Relaxed structures: P3221 SiO2(10-10) on P42/mnm TiO2(110)

3 cells of SiO2(10-10) on 4 of TiO2(110), with [1-21-3] along [1-11]; the film is strained by +0.2% and −2.7% in the plane and +0.5% along its normal. The learned potential PET-MAD placed the film on the substrate, for up to three pairs of terminations. DFT then relaxed up to 6 Å on each side of the interface, with the rest of the substrate held and the rest of the film rigid, and the same atoms of each slab alone.

The interface (186 O, 45 Si and 48 Ti atoms), relaxed in r2SCAN+rVV10:
279
Lattice="2.9574 6.4877 0 -8.8722 6.4877 0 0 0 53.76" pbc="T T F"
O -8.862 6.484 6.716
O -5.905 6.484 6.716
O -2.947 6.484 6.716
O 0.01 6.484 6.716
O -1.474 2.026 7.844
O -4.43 4.46 7.85
O -1.473 4.46 7.85
O 1.485 4.46 7.85
Ti -7.375 6.491 7.778
Ti -4.418 6.491 7.778
Ti -1.461 6.491 7.778
Ti 1.497 6.491 7.778
O -7.389 8.514 7.844
O -4.431 8.514 7.844
O -1.474 8.514 7.844
O -4.43 10.948 7.85
Ti -2.954 3.245 8.171
Ti 0.003 3.245 8.171
Ti -5.911 9.732 8.171
Ti -2.954 9.732 8.171
O 0 0.003 9.254
O -5.915 6.491 9.254
O -2.957 6.491 9.254
O 0 6.491 9.254
O -2.957 3.242 9.969
O 0 3.242 9.969
O -5.915 9.73 9.969
O -2.957 9.73 9.969
Ti -8.861 6.487 11.106
Ti -5.903 6.487 11.106
Ti -2.946 6.487 11.106
Ti 0.012 6.487 11.106
O -1.479 1.298 11.216
O -4.437 5.187 11.215
O -1.48 5.187 11.215
O 1.478 5.187 11.215
O -7.394 7.786 11.216
O -4.436 7.786 11.216
O -1.479 7.786 11.216
O -4.437 11.675 11.215
Ti -1.479 3.243 11.327
Ti 1.478 3.243 11.327
Ti -4.437 9.731 11.327
Ti -1.479 9.731 11.327
O -2.957 3.244 12.503
O 0 3.244 12.503
O -5.915 9.732 12.503
O -2.957 9.732 12.503
O 0 0 13.207
O -5.915 6.488 13.207
O -2.957 6.488 13.207
O 0 6.488 13.207
O -1.479 1.974 14.477
Ti -2.957 3.244 14.477
Ti 0 3.244 14.477
O -4.436 4.514 14.477
O -1.479 4.514 14.477
O 1.479 4.514 14.477
Ti -7.394 6.488 14.477
Ti -4.436 6.488 14.477
Ti -1.479 6.488 14.477
Ti 1.479 6.488 14.477
O -7.394 8.462 14.477
O -4.436 8.462 14.477
O -1.479 8.462 14.477
Ti -5.915 9.732 14.477
Ti -2.957 9.732 14.477
O -4.436 11.001 14.477
O 0 0 15.747
O -5.915 6.488 15.747
O -2.957 6.488 15.747
O 0 6.488 15.747
O -2.957 3.244 16.451
O 0 3.244 16.451
O -5.915 9.732 16.451
O -2.957 9.732 16.451
Ti 0 0 17.721
O -1.479 1.27 17.721
Ti -4.436 3.244 17.721
Ti -1.479 3.244 17.721
Ti 1.479 3.244 17.721
O -4.436 5.218 17.721
O -1.479 5.218 17.721
O 1.479 5.218 17.721
Ti -5.915 6.488 17.721
Ti -2.957 6.488 17.721
Ti 0 6.488 17.721
O -7.394 7.758 17.721
O -4.436 7.758 17.721
O -1.479 7.758 17.721
Ti -4.436 9.732 17.721
O -4.436 11.706 17.721
O -2.957 3.244 18.99
O 0 3.244 18.99
O -5.915 9.732 18.99
O -2.957 9.732 18.99
O 0 0 19.695
O -5.915 6.488 19.695
O -2.957 6.488 19.695
O 0 6.488 19.695
Ti -2.991 3.239 20.931
Ti -4.447 6.494 20.886
Ti 1.458 6.513 20.871
Ti -5.938 9.725 20.934
O -1.488 1.966 20.97
O -4.44 4.519 20.963
O -1.479 4.517 20.979
O 1.478 4.517 20.976
Ti -7.486 6.489 20.998
Ti -1.591 6.49 21.018
O -7.382 8.459 20.977
O -4.448 8.462 20.984
O -1.472 8.46 20.977
O -4.441 11.001 20.985
Ti -0.015 3.269 21.051
Ti -2.98 9.743 21.09
O -8.862 6.485 22.24
O -5.913 6.483 22.214
O -2.967 6.492 22.235
O -0.002 6.49 22.218
O -2.974 3.276 22.926
O 0.001 3.22 22.958
O -5.927 9.744 22.974
O -2.931 9.736 22.98
Ti -5.919 6.497 24.002
Ti -0.019 6.495 24.002
Ti -1.565 3.26 24.2
O -4.479 7.765 24.203
O -4.33 11.671 24.209
O -1.487 1.235 24.337
Ti -4.37 3.281 24.311
O 1.421 5.223 24.258
O -1.492 5.28 24.325
O -7.368 7.736 24.342
O -1.425 7.753 24.276
Ti -7.326 9.72 24.289
Ti -4.511 9.743 24.284
O -4.467 5.264 24.41
Ti 2.927 6.429 24.367
Ti -2.978 6.541 24.498
O -2.934 3.251 25.406
O -5.913 9.747 25.448
O -0.102 3.41 25.544
O -2.849 9.511 25.675
O -5.721 12.661 26.131
O -3.076 6.963 26.282
Si -2.713 8.423 26.919
Si -0.247 3.355 27.161
O 0.234 1.821 27.472
Si -8.054 6.787 27.475
O -6.443 6.386 27.626
O -1.238 8.217 27.589
O -1.633 4.03 27.734
O 0.924 4.207 27.875
O -3.704 8.966 28.077
O -4.207 4.815 28.361
O -5.758 12.589 28.747
Si -5.449 5.797 28.826
Si -2.741 4.294 28.935
O -6.181 9.07 28.889
O 0.57 6.824 29.015
Si -0.569 7.975 29.051
Si 1.443 3.51 29.244
Si -4.697 8.612 29.302
O -4.688 7.028 29.537
O -2.886 2.842 29.598
Si 1.874 6.201 29.75
O 0.237 2.684 29.94
O -6.409 5.139 29.953
O -2.288 5.184 30.216
O -1.685 7.621 30.151
O 1.744 4.69 30.277
O -4.328 9.306 30.701
O -0.646 0.514 31.063
Si -1.777 6.388 31.183
Si -3.688 10.683 31.241
Si 0.163 1.872 31.317
O -5.183 3.865 31.821
O -0.346 5.962 31.823
O -7.192 8.106 31.808
O -0.716 2.623 32.416
O -2.688 6.948 32.416
O -4.66 11.273 32.416
O -3.3 2.431 32.969
O 1.629 4.593 32.969
O -5.271 6.756 32.969
Si -4.444 3.54 33.199
Si 0.485 5.703 33.199
Si -6.415 7.866 33.199
Si -1.804 2.126 33.505
Si -3.776 6.451 33.505
Si -5.747 10.776 33.505
O -3.683 4.862 33.724
O 1.246 7.025 33.724
O -5.655 9.188 33.724
O -0.593 5.248 34.31
O -7.494 7.411 34.31
O -2.565 9.573 34.31
O -1.502 2.848 34.912
O -3.474 7.173 34.912
O -5.445 11.498 34.912
Si -0.776 4.171 35.491
Si -7.676 6.333 35.491
Si -2.747 8.496 35.491
O 0.689 3.792 36.057
O -6.211 5.955 36.057
O -1.282 8.117 36.057
O -1.702 4.785 36.659
O -8.603 6.948 36.659
O -3.674 9.111 36.659
O -4.285 4.593 37.212
O 0.644 6.756 37.212
O -6.257 8.918 37.212
Si 1.471 3.54 37.442
Si -5.43 5.703 37.442
Si -0.501 7.866 37.442
Si -2.79 4.289 37.748
Si 2.139 6.451 37.748
Si -4.762 8.614 37.748
O -2.697 2.7 37.967
O -4.669 7.025 37.967
O -6.64 11.35 37.967
O 0.393 3.086 38.553
O -6.508 5.248 38.553
O -1.579 7.411 38.553
O -0.516 0.686 39.155
O -2.488 5.011 39.155
O -4.46 9.336 39.155
Si 0.21 2.008 39.733
Si -1.762 6.333 39.733
Si -3.733 10.658 39.733
O -0.296 5.955 40.3
O -7.197 8.117 40.3
O -2.268 10.28 40.3
O -0.716 2.623 40.902
O -2.688 6.948 40.902
O -4.66 11.273 40.902
O -3.3 2.431 41.455
O 1.629 4.593 41.455
O -5.271 6.756 41.455
Si -4.444 3.54 41.685
Si 0.485 5.703 41.685
Si -6.415 7.866 41.685
Si -1.796 2.125 41.99
Si -3.767 6.45 41.99
Si -5.739 10.775 41.99
O -3.683 4.859 42.224
O 1.246 7.021 42.224
O -5.655 9.184 42.224
O -0.638 5.271 42.773
O -7.539 7.434 42.773
O -2.61 9.596 42.773
O -1.417 2.836 43.383
O -3.389 7.161 43.383
O -5.36 11.486 43.383
Si -0.796 4.2 43.972
Si -7.696 6.363 43.972
Si -2.767 8.525 43.972
O 0.635 4.114 44.679
O -6.266 6.277 44.679
O -1.337 8.439 44.679
O 0.096 0.386 45.082
O -1.876 4.711 45.082
O -3.848 9.036 45.082
O -4.183 5.613 45.914
O 0.747 7.776 45.914
O -6.154 9.938 45.914
Si -3.084 4.535 46.06
Si 1.845 6.698 46.06
Si -5.056 8.86 46.06
Si 1.127 3.81 46.241
Si -5.773 5.973 46.241
Si -0.844 8.135 46.241
O -3.473 3.219 46.82
O 1.456 5.382 46.82
O -5.444 7.544 46.82
O 0.257 2.817 47.025
O -6.644 4.98 47.025
O -1.715 7.142 47.025

The strained slab of P3221 SiO2(10-10) alone (90 O and 45 Si atoms), relaxed in r2SCAN+rVV10:
135
Lattice="2.9574 6.4877 0 -8.8722 6.4877 0 0 0 34.56" pbc="T T F"
O -1.491 2.913 7.041
O -3.522 7.022 7.292
O -5.52 11.335 7.31
Si -0.865 3.806 8.083
Si -7.791 5.868 8.183
Si -2.853 8.045 8.177
O 0.672 3.817 8.541
O -6.231 5.969 8.539
O -1.293 8.145 8.54
O -1.668 4.776 9.11
O -8.576 6.92 9.139
O -3.641 9.085 9.142
O -4.283 4.59 9.702
O 0.639 6.756 9.704
O -6.264 8.916 9.707
Si 1.483 3.557 9.907
Si -5.408 5.717 9.905
Si -0.478 7.892 9.911
Si -2.779 4.31 10.2
Si 2.132 6.46 10.228
Si -4.77 8.625 10.222
O -2.641 2.717 10.408
O -4.639 7.033 10.436
O -6.615 11.357 10.446
O 0.403 3.107 11.031
O -6.494 5.265 11.025
O -1.558 7.454 11.039
O -0.514 0.702 11.627
O -2.47 5.039 11.602
O -4.457 9.351 11.624
Si 0.222 2.02 12.205
Si -1.747 6.352 12.203
Si -3.722 10.668 12.204
O -0.287 5.957 12.774
O -7.189 8.115 12.774
O -2.26 10.279 12.774
O -0.71 2.618 13.377
O -2.682 6.943 13.377
O -4.653 11.268 13.377
O -3.293 2.425 13.931
O 1.635 4.588 13.931
O -5.265 6.75 13.931
Si -4.438 3.535 14.16
Si 0.491 5.698 14.16
Si -6.409 7.86 14.16
Si -1.798 2.121 14.467
Si -3.77 6.446 14.467
Si -5.741 10.771 14.467
O -3.677 4.857 14.685
O 1.252 7.02 14.685
O -5.649 9.182 14.685
O -0.587 5.243 15.271
O -7.488 7.405 15.271
O -2.559 9.568 15.271
O -1.496 2.843 15.874
O -3.468 7.168 15.874
O -5.439 11.493 15.874
Si -0.77 4.165 16.452
Si -7.67 6.328 16.452
Si -2.741 8.49 16.452
O 0.695 3.787 17.018
O -6.205 5.949 17.018
O -1.276 8.112 17.018
O -1.696 4.78 17.62
O -8.597 6.943 17.62
O -3.668 9.105 17.62
O -4.279 4.588 18.174
O 0.65 6.75 18.174
O -6.251 8.913 18.174
Si 1.477 3.535 18.403
Si -5.423 5.698 18.403
Si -0.494 7.86 18.403
Si -2.784 4.283 18.71
Si 2.145 6.446 18.71
Si -4.755 8.608 18.71
O -2.691 2.695 18.928
O -4.663 7.02 18.928
O -6.634 11.345 18.928
O 0.399 3.08 19.514
O -6.502 5.243 19.514
O -1.573 7.405 19.514
O -0.51 0.68 20.117
O -2.482 5.005 20.117
O -4.453 9.331 20.117
Si 0.216 2.003 20.695
Si -1.756 6.328 20.695
Si -3.727 10.653 20.695
O -0.29 5.949 21.261
O -7.191 8.112 21.261
O -2.262 10.274 21.261
O -0.71 2.618 21.863
O -2.682 6.943 21.863
O -4.653 11.268 21.863
O -3.293 2.425 22.416
O 1.635 4.588 22.416
O -5.265 6.75 22.416
Si -4.438 3.535 22.646
Si 0.491 5.698 22.646
Si -6.409 7.86 22.646
Si -1.79 2.119 22.952
Si -3.761 6.444 22.952
Si -5.733 10.77 22.952
O -3.677 4.854 23.185
O 1.252 7.016 23.185
O -5.649 9.179 23.185
O -0.632 5.266 23.735
O -7.533 7.428 23.735
O -2.604 9.591 23.735
O -1.411 2.83 24.345
O -3.383 7.155 24.345
O -5.354 11.481 24.345
Si -0.79 4.195 24.933
Si -7.69 6.357 24.933
Si -2.761 8.52 24.933
O 0.641 4.109 25.641
O -6.26 6.271 25.641
O -1.331 8.434 25.641
O 0.102 0.381 26.043
O -1.87 4.706 26.043
O -3.841 9.031 26.043
O -4.176 5.608 26.876
O 0.753 7.77 26.876
O -6.148 9.933 26.876
Si -3.078 4.53 27.021
Si 1.851 6.692 27.021
Si -5.05 8.855 27.021
Si 1.133 3.805 27.202
Si -5.767 5.967 27.202
Si -0.838 8.13 27.202
O -3.466 3.214 27.782
O 1.463 5.377 27.782
O -5.438 7.539 27.782
O 0.263 2.812 27.986
O -6.638 4.974 27.986
O -1.709 7.137 27.986

The interface (186 O, 45 Si and 48 Ti atoms), relaxed in r2SCAN+rVV10:
279
Lattice="2.9574 6.4877 0 -8.8722 6.4877 0 0 0 56" pbc="T T F"
O -8.862 6.484 7.487
O -5.905 6.484 7.487
O -2.947 6.484 7.487
O 0.01 6.484 7.487
Ti -7.375 6.491 8.549
Ti -4.418 6.491 8.549
Ti -1.461 6.491 8.549
Ti 1.497 6.491 8.549
O -1.474 2.026 8.615
O -4.43 4.46 8.621
O -1.473 4.46 8.621
O 1.485 4.46 8.621
O -7.389 8.514 8.615
O -4.431 8.514 8.615
O -1.474 8.514 8.615
O -4.43 10.948 8.621
Ti -2.954 3.245 8.942
Ti 0.003 3.245 8.942
Ti -5.911 9.732 8.942
Ti -2.954 9.732 8.942
O 0 0.003 10.025
O -5.915 6.491 10.025
O -2.957 6.491 10.025
O 0 6.491 10.025
O -2.957 3.242 10.739
O 0 3.242 10.739
O -5.915 9.73 10.739
O -2.957 9.73 10.739
Ti -8.861 6.487 11.877
Ti -5.903 6.487 11.877
Ti -2.946 6.487 11.877
Ti 0.012 6.487 11.877
O -1.479 1.298 11.986
O -4.437 5.187 11.986
O -1.48 5.187 11.986
O 1.478 5.187 11.986
O -7.394 7.786 11.986
O -4.436 7.786 11.986
O -1.479 7.786 11.986
O -4.437 11.675 11.986
Ti -1.479 3.243 12.098
Ti 1.478 3.243 12.098
Ti -4.437 9.731 12.098
Ti -1.479 9.731 12.098
O -2.957 3.244 13.274
O 0 3.244 13.274
O -5.915 9.732 13.274
O -2.957 9.732 13.274
O 0 0 13.978
O -5.915 6.488 13.978
O -2.957 6.488 13.978
O 0 6.488 13.978
O -1.479 1.974 15.248
Ti -2.957 3.244 15.248
Ti 0 3.244 15.248
O -4.436 4.514 15.248
O -1.479 4.514 15.248
O 1.479 4.514 15.248
Ti -7.394 6.488 15.248
Ti -4.436 6.488 15.248
Ti -1.479 6.488 15.248
Ti 1.479 6.488 15.248
O -7.394 8.462 15.248
O -4.436 8.462 15.248
O -1.479 8.462 15.248
Ti -5.915 9.732 15.248
Ti -2.957 9.732 15.248
O -4.436 11.001 15.248
O 0 0 16.517
O -5.915 6.488 16.517
O -2.957 6.488 16.517
O 0 6.488 16.517
O -2.957 3.244 17.221
O 0 3.244 17.221
O -5.915 9.732 17.221
O -2.957 9.732 17.221
Ti 0 0 18.491
O -1.479 1.27 18.491
Ti -4.436 3.244 18.491
Ti -1.479 3.244 18.491
Ti 1.479 3.244 18.491
O -4.436 5.218 18.491
O -1.479 5.218 18.491
O 1.479 5.218 18.491
Ti -5.915 6.488 18.491
Ti -2.957 6.488 18.491
Ti 0 6.488 18.491
O -7.394 7.758 18.491
O -4.436 7.758 18.491
O -1.479 7.758 18.491
Ti -4.436 9.732 18.491
O -4.436 11.706 18.491
O -2.957 3.244 19.761
O 0 3.244 19.761
O -5.915 9.732 19.761
O -2.957 9.732 19.761
O 0 0 20.465
O -5.915 6.488 20.465
O -2.957 6.488 20.465
O 0 6.488 20.465
Ti -1.478 6.483 21.631
O -1.474 1.976 21.712
Ti -2.947 3.193 21.674
Ti 0.013 3.285 21.748
O -1.481 4.521 21.717
O 1.488 4.516 21.712
Ti -4.416 6.453 21.741
Ti 1.597 6.486 21.746
O -7.386 8.458 21.724
O -4.463 4.516 21.775
Ti -7.417 6.527 21.756
O -4.439 8.457 21.766
O -1.487 8.452 21.772
Ti -5.889 9.721 21.756
O -4.427 10.998 21.77
Ti -2.989 9.746 21.905
O 0.027 6.444 22.928
O -8.856 6.489 22.983
O -2.999 6.492 23.029
O -5.936 6.521 23.078
O -2.89 3.241 23.616
O 0.063 3.249 23.692
O -5.953 9.725 23.73
O -3.003 9.753 23.852
Ti 0.011 6.435 24.695
Ti -4.325 3.276 24.787
O -1.487 1.289 24.949
O -1.421 5.254 24.888
Ti -5.948 6.483 24.914
O -1.39 7.699 24.853
Ti -7.315 9.738 24.851
Ti -1.501 3.31 25.023
O -4.489 5.226 24.991
Ti -2.934 6.592 25.023
O 1.513 5.27 25.129
O -7.441 7.742 25.207
O -4.449 7.755 25.266
O -4.42 11.742 25.31
Ti -0.13 0.147 25.517
Ti -4.266 9.833 25.742
O -2.908 3.383 26.071
O -0.091 3.434 26.317
O -2.393 9.253 26.425
O -6.099 9.697 26.354
O -2.817 6.122 26.939
O 2.268 6.921 27.261
O -5.457 6.05 27.4
O -4.248 10.205 27.507
O -0.334 7.894 27.643
Si -3.947 5.423 27.783
Si -1.56 8.955 27.815
Si 0.136 3.865 27.874
O 0.276 5.466 28.082
Si -5.825 9.826 28.061
Si 0.895 6.951 28.165
O -4.019 3.931 28.345
O -7.455 9.548 28.335
O -1.103 3.404 28.811
Si -5.709 6.896 28.776
O -5.351 8.412 28.79
O -2.504 8.384 29.03
O -5.808 11.053 29.165
O -4.089 6.271 29.329
O -7.065 6.524 29.497
O 1.27 7.489 29.668
Si -1.113 2.466 30.122
Si -2.979 7.328 30.126
Si -4.853 11.745 30.214
O -1.666 6.601 30.728
O -3.57 10.895 30.744
O 0.36 2.312 30.761
O -2.038 3.214 31.233
O -3.954 7.755 31.343
O -5.83 12.095 31.46
O 0.375 5.316 31.859
O -6.527 7.48 31.921
O -1.61 9.618 31.904
Si -5.711 4.24 32.118
Si -0.786 6.416 32.095
Si -7.69 8.583 32.115
Si -3.062 2.839 32.422
Si 1.867 5.001 32.422
Si -5.033 7.164 32.422
O -4.941 5.575 32.64
O -0.012 7.737 32.64
O -6.912 9.9 32.64
O 0.121 1.635 33.226
O -1.851 5.96 33.226
O -3.822 10.286 33.226
O -2.76 3.561 33.829
O 2.169 5.723 33.829
O -4.731 7.886 33.829
Si -0.062 0.558 34.407
Si -2.033 4.883 34.407
Si -4.005 9.208 34.407
O -0.568 4.505 34.973
O -7.469 6.667 34.973
O -2.54 8.83 34.973
O -0.988 1.173 35.575
O -2.96 5.498 35.575
O -4.931 9.823 35.575
O 1.358 3.143 36.128
O -5.543 5.306 36.128
O -0.614 7.468 36.128
Si 0.214 4.253 36.358
Si -6.687 6.415 36.358
Si -1.758 8.578 36.358
Si -4.048 5.001 36.664
Si 0.881 7.164 36.664
Si -6.019 9.326 36.664
O -3.955 3.412 36.883
O 0.974 5.575 36.883
O -5.926 7.737 36.883
O -0.865 3.798 37.469
O -7.765 5.96 37.469
O -2.836 8.123 37.469
O -1.774 1.398 38.072
O -3.745 5.723 38.072
O -5.717 10.048 38.072
Si -1.047 2.721 38.65
Si -3.019 7.046 38.65
Si -4.991 11.371 38.65
O 0.418 2.342 39.216
O -1.554 6.667 39.216
O -3.526 10.992 39.216
O -1.974 3.335 39.818
O -3.945 7.66 39.818
O -5.917 11.986 39.818
O 0.372 5.306 40.371
O -6.529 7.468 40.371
O -1.6 9.631 40.371
Si -5.701 4.253 40.601
Si -0.772 6.415 40.601
Si -7.673 8.578 40.601
Si -3.062 2.839 40.907
Si 1.867 5.001 40.907
Si -5.033 7.164 40.907
O -4.941 5.575 41.126
O -0.012 7.737 41.126
O -6.912 9.9 41.126
O 0.121 1.635 41.712
O -1.851 5.96 41.712
O -3.822 10.286 41.712
O -2.773 3.565 42.316
O 2.156 5.728 42.316
O -4.745 7.89 42.316
Si -0.084 0.566 42.893
Si -2.055 4.891 42.893
Si -4.027 9.216 42.893
O -0.611 4.5 43.504
O -7.512 6.663 43.504
O -2.583 8.826 43.504
O -1.026 1.194 44.045
O -2.998 5.519 44.045
O -4.97 9.844 44.045
O 1.319 3.118 44.628
O -5.582 5.28 44.628
O -0.653 7.443 44.628
Si 0.197 4.25 44.868
Si -6.703 6.412 44.868
Si -1.774 8.575 44.868
Si -4.073 5.002 45.134
Si 0.856 7.164 45.134
Si -6.044 9.327 45.134
O -3.955 3.414 45.359
O 0.974 5.576 45.359
O -5.927 7.739 45.359
O -0.842 3.769 46.02
O -7.743 5.931 46.02
O -2.814 8.094 46.02
O -1.808 1.418 46.539
O -3.78 5.744 46.539
O -5.752 10.069 46.539
Si -0.934 2.619 47.152
Si -2.905 6.944 47.152
Si -4.877 11.27 47.152
O -0.265 2.623 48.5
O -2.237 6.948 48.5
O -4.208 11.273 48.5

The strained slab of P3221 SiO2(10-10) alone (90 O and 45 Si atoms), relaxed in r2SCAN+rVV10:
135
Lattice="2.9574 6.4877 0 -8.8722 6.4877 0 0 0 35.84" pbc="T T F"
O -1.456 1.927 7.005
O -3.964 9.538 7.641
O -5.269 6.388 7.724
O -1.161 8.227 7.734
O -6.967 10.226 7.671
O -2.497 5.673 7.94
Si 0.475 7.842 7.986
O 0.522 6.093 8.127
Si -3.971 5.452 8.237
Si 0.647 4.552 8.311
Si -2.392 9.133 8.268
Si -5.439 9.837 8.333
O -4.695 4.071 8.585
Si -5.719 6.981 9.151
O -5.74 8.556 9.258
O -0.333 3.868 9.354
O -5.471 11.048 9.376
O -2.041 1.763 9.597
O -2.823 8.492 9.679
O -4.279 6.302 9.891
O -7.073 6.564 9.859
Si -1.069 2.774 10.389
Si -3.051 7.244 10.605
Si -4.776 11.785 10.6
O 0.297 2.221 11.119
O -1.679 6.565 11.11
O -3.539 10.934 11.159
O -1.991 3.349 11.645
O -5.901 12.05 11.727
O -3.897 7.778 11.859
O 0.38 5.332 12.237
O -6.532 7.489 12.285
O -1.603 9.619 12.289
Si -5.69 4.241 12.524
Si -0.794 6.421 12.475
Si -7.711 8.588 12.473
Si -3.063 2.847 12.804
Si 1.866 5.009 12.804
Si -5.034 7.172 12.804
O -4.941 5.583 13.023
O -0.012 7.746 13.023
O -6.913 9.908 13.023
O 0.12 1.644 13.609
O -1.852 5.969 13.609
O -3.823 10.294 13.609
O -2.76 3.569 14.211
O 2.168 5.731 14.211
O -4.732 7.894 14.211
Si -0.063 0.566 14.789
Si -2.034 4.891 14.789
Si -4.006 9.216 14.789
O -0.569 4.513 15.356
O -7.47 6.675 15.356
O -2.541 8.838 15.356
O -0.989 1.181 15.957
O -2.961 5.506 15.957
O -4.932 9.831 15.957
O 1.357 3.151 16.511
O -5.544 5.314 16.511
O -0.615 7.476 16.511
Si 0.213 4.261 16.741
Si -6.688 6.424 16.741
Si -1.759 8.586 16.741
Si -4.048 5.009 17.047
Si 0.881 7.172 17.047
Si -6.02 9.335 17.047
O -3.956 3.421 17.265
O 0.973 5.583 17.265
O -5.927 7.746 17.265
O -0.866 3.806 17.852
O -7.766 5.969 17.852
O -2.837 8.131 17.852
O -1.775 1.406 18.454
O -3.746 5.731 18.454
O -5.718 10.057 18.454
Si -1.048 2.729 19.032
Si -3.02 7.054 19.032
Si -4.992 11.379 19.032
O 0.417 2.35 19.599
O -1.555 6.675 19.599
O -3.526 11.001 19.599
O -1.975 3.344 20.2
O -3.946 7.669 20.2
O -5.918 11.994 20.2
O 0.371 5.314 20.754
O -6.53 7.476 20.754
O -1.601 9.639 20.754
Si -5.702 4.261 20.983
Si -0.773 6.424 20.983
Si -7.674 8.586 20.983
Si -3.063 2.847 21.29
Si 1.866 5.009 21.29
Si -5.034 7.172 21.29
O -4.941 5.583 21.508
O -0.012 7.746 21.508
O -6.913 9.908 21.508
O 0.12 1.644 22.094
O -1.852 5.969 22.094
O -3.823 10.294 22.094
O -2.774 3.574 22.698
O 2.155 5.736 22.698
O -4.746 7.899 22.698
Si -0.085 0.574 23.275
Si -2.056 4.899 23.275
Si -4.028 9.224 23.275
O -0.612 4.509 23.886
O -7.513 6.671 23.886
O -2.584 8.834 23.886
O -1.027 1.202 24.427
O -2.999 5.527 24.427
O -4.971 9.852 24.427
O 1.318 3.126 25.011
O -5.583 5.288 25.011
O -0.654 7.451 25.011
Si 0.196 4.258 25.25
Si -6.704 6.421 25.25
Si -1.775 8.583 25.25
Si -4.074 5.01 25.516
Si 0.856 7.173 25.516
Si -6.045 9.335 25.516
O -3.956 3.422 25.742
O 0.973 5.585 25.742
O -5.928 7.747 25.742
O -0.843 3.777 26.402
O -7.744 5.939 26.402
O -2.815 8.102 26.402
O -1.809 1.427 26.922
O -3.781 5.752 26.922
O -5.753 10.077 26.922
Si -0.935 2.627 27.534
Si -2.906 6.953 27.534
Si -4.878 11.278 27.534
O -0.266 2.631 28.882
O -2.238 6.957 28.882
O -4.209 11.282 28.882
